Relaxed surfaces of Ac3BO6 (Cmc21)

Miller indices refer to the conventional cell with roughly a = 9.5 Å, b = 12.1 Å, c = 5.8 Å. A slab's termination, or an adsorbate's site, needn't be the most stable one. Unless it was free, the lattice is the bulk crystal's, which may come from another functional.

A (110) slab (12 Ac, 4 B and 24 O atoms), relaxed in r2SCAN:
40
Lattice="5.6771 0 0 0 7.8273 0 0 0 30.739" pbc="T T F"
O 1.756 4.975 8.012
Ac 0.111 3.537 8.443
O 0.657 1.261 9.099
O 4.367 0.063 9.88
B 0.043 0.292 9.881
Ac 2.705 5.79 9.985
O 4.152 3.787 10.198
O 1.273 3.854 10.517
Ac 2.639 1.81 10.796
O 0.886 7.442 10.779
Ac 5.43 3.918 12.389
O 3.595 5.962 12.54
O 4.107 1.883 12.767
O 1.268 1.981 12.846
Ac 5.575 0.01 13.271
O 1.47 5.406 13.604
B 2.862 5.359 13.565
O 3.594 4.562 14.453
Ac 2.726 2.061 14.781
O 4.084 7.745 15.319
O 1.245 0.082 15.42
Ac 5.565 5.766 15.958
O 0.755 3.265 16.286
O 4.308 2.421 17.135
B 0.023 2.468 17.174
Ac 2.737 7.817 17.468
O 4.107 5.846 17.893
O 1.268 5.944 17.972
O 0.757 1.866 18.199
Ac 2.591 3.91 18.351
Ac 5.477 6.017 19.943
O 3.725 0.385 19.96
O 4.112 3.973 20.222
O 1.313 4.041 20.541
Ac 5.544 2.038 20.754
B 2.882 7.535 20.858
O 1.529 7.765 20.859
O 3.496 6.566 21.64
Ac 2.95 4.29 22.296
O 4.594 2.852 22.727

A (110) slab (12 Ac, 4 B and 24 O atoms), relaxed in r2SCAN:
40
Lattice="5.6771 0 0 0 7.8273 0 0 0 30.974" pbc="T T F"
O 3.815 7.192 8.195
Ac 5.54 5.808 8.597
O 0.478 3.509 9.235
B 0.046 2.507 10.069
Ac 2.941 0.134 10.221
O 4.391 2.25 10.296
O 1.298 6.175 10.481
O 4.212 5.817 10.556
O 1.011 1.821 10.819
Ac 2.63 4.002 10.907
Ac 5.521 6.039 12.569
O 3.752 0.259 12.714
O 4.146 4.022 12.922
O 1.324 4.127 12.951
Ac 5.604 2.157 13.345
B 2.962 7.497 13.718
O 1.579 7.587 13.702
O 3.654 6.682 14.614
Ac 2.792 4.165 14.916
O 4.127 2.049 15.427
O 1.288 2.237 15.547
Ac 5.63 0.12 16.058
O 0.815 5.431 16.36
O 4.418 4.526 17.272
B 0.123 4.616 17.256
Ac 2.765 2.128 17.629
O 4.162 0.158 18.023
O 1.308 0.263 18.052
O 0.913 4.027 18.26
Ac 2.683 6.074 18.405
Ac 5.468 0.283 20.067
O 3.849 2.465 20.155
O 1.373 6.295 20.418
O 4.137 5.938 20.493
O 1.553 2.036 20.678
Ac 0.102 4.151 20.753
B 2.885 1.779 20.905
O 3.317 0.776 21.739
Ac 2.701 6.305 22.377
O 0.976 4.921 22.779

A (021) slab (18 Ac, 6 B and 36 O atoms), relaxed in r2SCAN with the first 25 atoms held:
60
Lattice="9.4333 0 0 -4.7167 8.4409 0 0 0 28.4319" pbc="T T F"
O 1.528 1.609 12.091
O 4.717 1.608 12.101
O 7.905 1.609 12.091
Ac 0 3.546 12.129
O 0 6.136 12.121
B 0 7.025 13.191
O -1.187 7.431 13.815
O 1.187 7.431 13.815
Ac 3.024 1.729 13.99
Ac 6.409 1.729 13.99
O -1.528 3.651 14.071
O 1.528 3.651 14.071
O 4.717 3.661 14.071
Ac -3.024 5.53 14.371
Ac 3.024 5.53 14.371
O 4.717 7.872 14.379
B 0 0.412 15.366
O 1.187 0.994 15.829
O 8.246 0.994 15.829
Ac 0 3.505 16.002
O 4.717 1.514 16.322
O -1.528 5.428 16.292
O 1.528 5.428 16.292
O 4.717 5.426 16.303
Ac 0 7.364 16.331
O 0 5.267 8.485
B 0 4.101 9.208
O -1.203 3.644 9.74
O 1.203 3.644 9.74
O 0 8.194 9.716
Ac -1.771 6.415 9.921
Ac 1.771 6.415 9.921
O -3.059 8.279 9.9
O 3.059 8.279 9.9
Ac 2.992 1.79 10.231
Ac 6.441 1.79 10.231
O 4.717 3.974 10.253
B 4.717 5.001 11.148
O 3.532 5.638 11.593
O 5.902 5.638 11.593
Ac 4.717 8.139 11.692
B 4.717 2.404 17.392
O 3.532 2.788 18.008
O 5.902 2.788 18.008
Ac -3.034 5.549 18.275
Ac 3.034 5.549 18.275
O -1.458 7.517 18.286
O 1.458 7.517 18.286
Ac 1.83 0.974 18.581
Ac 7.603 0.974 18.581
O 0 2.985 18.636
O 4.717 7.797 18.624
B 0 4.182 19.408
O -1.182 4.793 19.746
O 1.182 4.793 19.746
O 4.717 4.895 19.91
Ac 0 7.326 20.198
O 3.235 0.856 20.506
O 6.199 0.856 20.506
Ac 4.717 2.698 20.534

A (010) slab (24 Ac, 8 B and 48 O atoms), relaxed in r2SCAN:
80
Lattice="9.4333 0 0 0 11.3543 0 0 0 28.5273" pbc="T T F"
O 1.019 1.157 8.341
O 8.033 4.497 8.29
B 8.933 5.567 8.281
O 8.396 6.834 8.341
O 1.382 10.174 8.29
B 0.483 11.244 8.281
O 0.844 5.3 8.493
O 8.571 10.977 8.493
Ac 0.05 3.009 9.658
Ac 9.366 8.686 9.658
Ac 6.494 0.04 9.878
Ac 2.931 0.085 9.866
Ac 2.922 5.717 9.878
Ac 6.484 5.763 9.866
O 4.823 1.537 10.874
O 4.593 7.214 10.874
O 7.911 1.543 11.021
O 4.659 4.338 11.04
O 1.504 7.221 11.021
O 4.756 10.015 11.04
O 1.601 1.539 11.18
O 7.885 4.393 11.245
O 7.814 7.216 11.18
O 1.53 10.07 11.245
O 1.549 4.366 11.256
O 7.867 10.043 11.256
Ac 0.007 0.203 12.436
Ac 3.031 2.919 12.447
Ac 6.415 2.89 12.353
Ac 9.408 5.88 12.436
Ac 3.001 8.568 12.353
Ac 6.384 8.596 12.447
O 4.683 1.332 14.069
O 4.732 7.01 14.069
O 1.164 2.035 14.242
O 8.222 2.062 14.174
B 4.704 5.621 14.158
O 1.194 7.739 14.174
O 8.252 7.712 14.242
B 4.712 11.298 14.158
B 9.416 2.779 14.318
O 3.5 4.915 14.252
O 5.877 4.867 14.288
B -0.001 8.456 14.318
O 3.539 10.545 14.288
O 5.915 10.592 14.252
O 9.427 4.168 14.403
O 9.422 9.845 14.403
Ac 7.763 0.074 16.036
Ac 4.705 3.042 16.04
Ac 1.652 5.751 16.036
Ac 4.711 8.719 16.04
Ac 1.711 0.056 16.113
Ac 7.704 5.733 16.113
O 6.278 1.531 17.218
O 3.179 1.552 17.231
O 3.137 7.208 17.218
O 6.236 7.229 17.231
O 3.098 4.376 17.293
O 6.317 10.054 17.293
O 9.386 1.501 17.448
O 0.029 7.178 17.448
O 6.221 4.384 17.456
O 3.194 10.061 17.456
O 9.309 4.377 17.586
O 0.107 10.055 17.586
Ac 1.774 2.918 18.608
Ac 7.645 2.884 18.598
Ac 1.77 8.561 18.598
Ac 7.642 8.595 18.608
Ac 4.774 0.171 18.816
Ac 4.642 5.848 18.816
O 5.567 2.458 19.983
O 3.849 8.135 19.983
O 3.686 3.993 20.134
O 5.729 9.67 20.134
O 3.322 1.656 20.184
B 4.222 2.726 20.194
O 6.093 7.334 20.184
B 5.193 8.403 20.194

A (131) slab (24 Ac, 8 B and 48 O atoms), relaxed in r2SCAN with the first 34 atoms held:
80
Lattice="9.6693 0 0 -1.2683 10.9366 0 0 0 27.7954" pbc="T T F"
O 4.088 10.875 11.815
Ac 1.701 5.696 11.857
O 4.571 5.389 11.992
O -0.609 10.057 12.122
Ac 8.052 3.837 12.217
Ac 1.827 9.712 12.308
O 0.896 3.375 12.497
B 6.133 0.75 12.636
O 5.357 7.607 12.64
O 5.908 2.129 12.738
B 5.427 6.21 12.72
Ac 8.127 7.848 12.728
Ac 3.352 2.968 12.991
O 0.882 7.593 13.147
Ac 0.034 1.109 13.352
O 6.515 5.694 13.437
O 7.066 0.216 13.534
O 2.441 0.8 13.569
O 2.436 5.027 14.227
O 2.664 9.273 14.594
O 8.69 3.272 14.978
Ac 5.035 9.029 15.02
O 7.904 8.723 15.156
O 3.993 2.454 15.286
Ac 1.716 7.171 15.381
Ac 6.428 2.109 15.471
O 4.229 6.708 15.66
O 0.289 0.004 15.804
B -0.203 4.084 15.8
Ac 3.06 0.245 15.891
O -0.428 5.463 15.902
B -0.909 9.544 15.884
Ac 6.686 6.301 16.155
O 4.215 10.927 16.311
O 3.718 9.905 8.183
Ac 3.82 0.794 8.429
O 5.473 2.546 8.362
Ac 7.752 2.096 8.888
O 5.737 6.625 8.857
O 0.354 8.074 8.913
O 6.485 10.716 8.868
O 1.302 1.975 9.036
Ac 8.116 6.468 9.195
Ac 4.758 4.57 9.51
B 1.415 8.564 9.609
O 2.034 4.255 9.717
B 2.079 2.871 9.754
Ac 4.998 8.859 9.774
O 1.425 9.971 9.823
Ac -1.061 10.436 9.804
O 7.189 4.232 9.984
O 3.214 2.351 10.439
O 2.328 7.846 10.367
O 7.47 8.345 10.444
O 8.566 1.629 11.131
O 8.97 5.943 11.43
Ac 3.344 4.437 16.468
O 0.715 3.548 16.719
O 0.111 9.023 16.691
O 5.815 4.115 16.807
O 6.122 8.465 17.403
O 7.166 1.609 17.834
O 2.785 8.92 18.029
Ac -0.117 1.493 18.113
O 2.342 6.581 18.231
O 2.453 0.954 18.511
Ac 4.803 10.39 18.492
O 7.26 5.777 18.553
B 3.168 7.657 18.574
O 3.583 3.101 18.666
Ac 0.046 5.377 18.678
B 3.543 1.76 18.932
Ac 6.278 3.463 19.04
Ac 0.564 9.365 19.119
O 7.945 10.184 19.264
O 8.758 3.352 19.429
O 4.64 1.161 19.529
O 4.219 7.669 19.453
Ac 6.811 7.86 19.56
O -0.479 7.423 19.839
